Relaxed point defects in Al2BiSe4 (P4/nnc)

Each is one defect in a periodic cell, named by the atoms that it adds and removes. Nearby atoms may have rearranged, and its site needn't be the most stable one. Unless it was free, the lattice is the bulk crystal's, which may come from another functional.

One Bi vacancy (Al32Bi15Se64, charge -2, atomic moments summing to 0.6 μB), relaxed in r2SCAN+rVV10:
111
Lattice="-15.587 0 0 0 -15.587 0 -7.7935 -7.7935 12.4423" pbc="T T T"
Al -7.777 -11.696 0.007
Al -11.693 -7.807 0.007
Al -3.885 -7.78 0.008
Al -7.805 -3.89 0.007
Al -11.738 -15.53 0.054
Al -0.049 -11.74 0.054
Al -15.533 -3.847 0.055
Al -3.843 -0.057 0.053
Se -5.139 -14.257 1.55
Se -10.431 -9.142 1.55
Se -5.15 -6.444 1.549
Bi -7.792 -15.585 1.58
Se -12.976 -14.244 1.574
Se -1.335 -12.982 1.572
Se -9.113 -12.938 1.553
Se -14.254 -10.444 1.555
Se -6.445 -10.433 1.552
Se -2.645 -9.117 1.557
Bi -15.585 -7.792 1.582
Bi -7.792 -7.793 1.587
Se -12.937 -6.47 1.551
Se -9.138 -5.153 1.552
Se -1.328 -5.142 1.556
Se -14.248 -2.606 1.573
Se -6.471 -2.647 1.555
Se -10.443 -1.329 1.551
Se -2.605 -1.342 1.574
Al -11.745 -15.555 3.066
Al -3.844 -15.623 3.065
Al -15.615 -11.749 3.066
Al -7.776 -11.696 3.114
Al -11.695 -7.81 3.111
Al -3.892 -7.778 3.112
Al -7.806 -3.893 3.114
Al -15.553 -3.84 3.068
Bi -11.715 -11.731 4.628
Bi -3.859 -11.721 4.627
Bi -11.729 -3.872 4.628
Bi -3.871 -3.862 4.629
Se -16.839 -18.149 4.692
Se -9.052 -18.139 4.668
Se -13.023 -16.84 4.691
Se -5.214 -16.839 4.67
Se -18.152 -14.339 4.689
Se -10.374 -14.341 4.67
Se -14.335 -13.029 4.693
Se -6.537 -13.041 4.669
Se -16.835 -10.376 4.666
Se -9.036 -10.365 4.66
Se -13.035 -9.054 4.666
Se -5.22 -9.038 4.658
Se -10.366 -6.552 4.658
Se -18.136 -6.537 4.667
Se -14.34 -5.215 4.672
Se -6.552 -5.227 4.661
Al -11.685 -15.595 6.226
Al -3.902 -15.585 6.226
Al -15.585 -11.689 6.225
Al -7.788 -11.695 6.212
Al -11.693 -7.803 6.211
Al -3.892 -7.789 6.211
Al -15.593 -3.9 6.226
Al -7.802 -3.896 6.212
Bi -19.492 -19.488 7.798
Bi -11.689 -19.492 7.797
Se -6.546 -18.164 7.773
Se -14.346 -18.148 7.786
Se -18.152 -16.831 7.789
Se -10.35 -16.843 7.783
Se -13.024 -14.349 7.788
Se -5.24 -14.337 7.781
Se -16.827 -13.03 7.788
Se -9.042 -13.014 7.776
Bi -19.486 -11.687 7.796
Bi -11.687 -11.69 7.799
Se -6.531 -10.363 7.761
Se -14.337 -10.349 7.776
Se -10.365 -9.058 7.763
Se -18.166 -9.046 7.775
Se -13.009 -6.547 7.775
Se -5.224 -6.534 7.763
Se -16.838 -5.241 7.78
Se -9.054 -5.23 7.765
Al -15.587 -19.493 9.337
Al -7.801 -19.497 9.35
Al -19.492 -15.584 9.34
Al -11.682 -15.588 9.34
Al -15.584 -11.684 9.336
Al -7.783 -11.681 9.35
Al -19.494 -7.784 9.351
Al -11.678 -7.803 9.352
Se -10.434 -22.068 10.898
Se -18.231 -22.039 10.899
Se -22.067 -20.738 10.897
Se -14.245 -20.738 10.89
Se -16.912 -18.234 10.901
Se -9.126 -18.234 10.9
Se -20.736 -16.929 10.894
Se -12.935 -16.917 10.906
Bi -15.584 -15.587 10.865
Bi -7.79 -15.587 10.875
Se -18.234 -14.255 10.901
Se -10.433 -14.245 10.891
Se -22.041 -12.94 10.901
Se -14.256 -12.938 10.901
Se -16.923 -10.434 10.89
Se -9.1 -10.434 10.897
Se -20.736 -9.105 10.9
Se -12.937 -9.136 10.9
Bi -15.583 -7.793 10.875
Bi -7.79 -7.792 11.13

One Bi vacancy (Al32Bi15Se64, charge -3), relaxed in r2SCAN+rVV10:
111
Lattice="-15.587 0 0 0 -15.587 0 -7.7935 -7.7935 12.4423" pbc="T T T"
Al -11.778 -15.544 0.048
Al -0.037 -11.778 0.049
Al -7.782 -11.7 0.003
Al -11.697 -7.803 0.002
Al -3.884 -7.784 0.003
Al -7.802 -3.887 0.003
Al -15.545 -3.806 0.048
Al -3.804 -0.043 0.048
Se -5.14 -14.262 1.548
Se -6.448 -10.435 1.547
Se -10.433 -9.14 1.545
Se -12.937 -6.467 1.549
Se -5.149 -6.447 1.545
Se -9.136 -5.153 1.546
Se -10.447 -1.325 1.55
Bi -7.793 -15.586 1.576
Se -12.971 -14.233 1.583
Se -1.346 -12.971 1.584
Se -9.116 -12.94 1.552
Se -14.261 -10.442 1.552
Se -2.645 -9.118 1.553
Bi -15.585 -7.79 1.578
Bi -7.793 -7.793 1.586
Se -1.324 -5.138 1.551
Se -14.236 -2.613 1.584
Se -6.469 -2.648 1.554
Se -2.615 -1.354 1.586
Al -3.855 -15.633 3.06
Al -11.74 -15.545 3.059
Al -15.628 -11.736 3.061
Al -7.777 -11.699 3.11
Al -11.697 -7.808 3.109
Al -3.89 -7.78 3.11
Al -7.806 -3.893 3.112
Al -15.542 -3.849 3.061
Bi -11.719 -11.735 4.622
Bi -3.858 -11.723 4.623
Bi -11.735 -3.87 4.622
Bi -3.868 -3.858 4.621
Se -16.838 -18.157 4.686
Se -9.054 -18.14 4.663
Se -13.018 -16.839 4.686
Se -5.221 -16.841 4.676
Se -18.16 -14.341 4.685
Se -10.371 -14.341 4.673
Se -14.338 -13.018 4.688
Se -6.535 -13.043 4.662
Se -16.839 -10.368 4.673
Se -9.032 -10.367 4.655
Se -13.035 -9.055 4.66
Se -5.22 -9.034 4.656
Se -10.365 -6.555 4.654
Se -18.134 -6.536 4.66
Se -14.34 -5.221 4.675
Se -6.555 -5.227 4.658
Al -11.685 -15.596 6.227
Al -3.903 -15.586 6.227
Al -15.584 -11.684 6.227
Al -7.781 -11.696 6.21
Al -11.691 -7.81 6.21
Al -3.889 -7.782 6.21
Al -15.595 -3.903 6.227
Al -7.81 -3.899 6.212
Bi -19.501 -19.513 7.794
Bi -11.659 -19.503 7.797
Se -14.349 -18.154 7.784
Se -6.544 -18.17 7.763
Se -18.154 -16.828 7.788
Se -10.343 -16.84 7.781
Se -13.022 -14.35 7.786
Se -5.247 -14.339 7.778
Se -16.826 -13.024 7.786
Se -9.044 -13.014 7.762
Bi -19.512 -11.678 7.794
Bi -11.675 -11.664 7.795
Se -6.539 -10.356 7.76
Se -14.338 -10.341 7.777
Se -10.356 -9.054 7.762
Se -18.166 -9.049 7.766
Se -13.006 -6.545 7.763
Se -5.227 -6.538 7.76
Se -16.837 -5.249 7.779
Se -9.049 -5.238 7.765
Al -15.589 -19.494 9.331
Al -19.492 -15.583 9.333
Al -11.683 -15.59 9.333
Al -15.583 -11.683 9.332
Al -7.779 -19.51 9.359
Al -7.805 -11.674 9.355
Al -19.503 -7.806 9.36
Al -11.67 -7.783 9.358
Bi -7.798 -7.797 10.822
Se -18.238 -22.051 10.903
Se -10.445 -22.05 10.889
Se -22.049 -20.73 10.894
Se -14.249 -20.738 10.888
Se -16.915 -18.235 10.899
Se -9.115 -18.241 10.901
Se -20.736 -16.925 10.89
Se -12.936 -16.92 10.902
Bi -15.584 -15.587 10.857
Bi -7.79 -15.586 10.88
Se -18.234 -14.253 10.898
Se -10.435 -14.249 10.887
Se -22.051 -12.932 10.902
Se -14.254 -12.939 10.898
Se -16.921 -10.435 10.888
Se -9.123 -10.449 10.888
Se -20.726 -9.123 10.893
Se -12.929 -9.124 10.903
Bi -15.584 -7.793 10.881
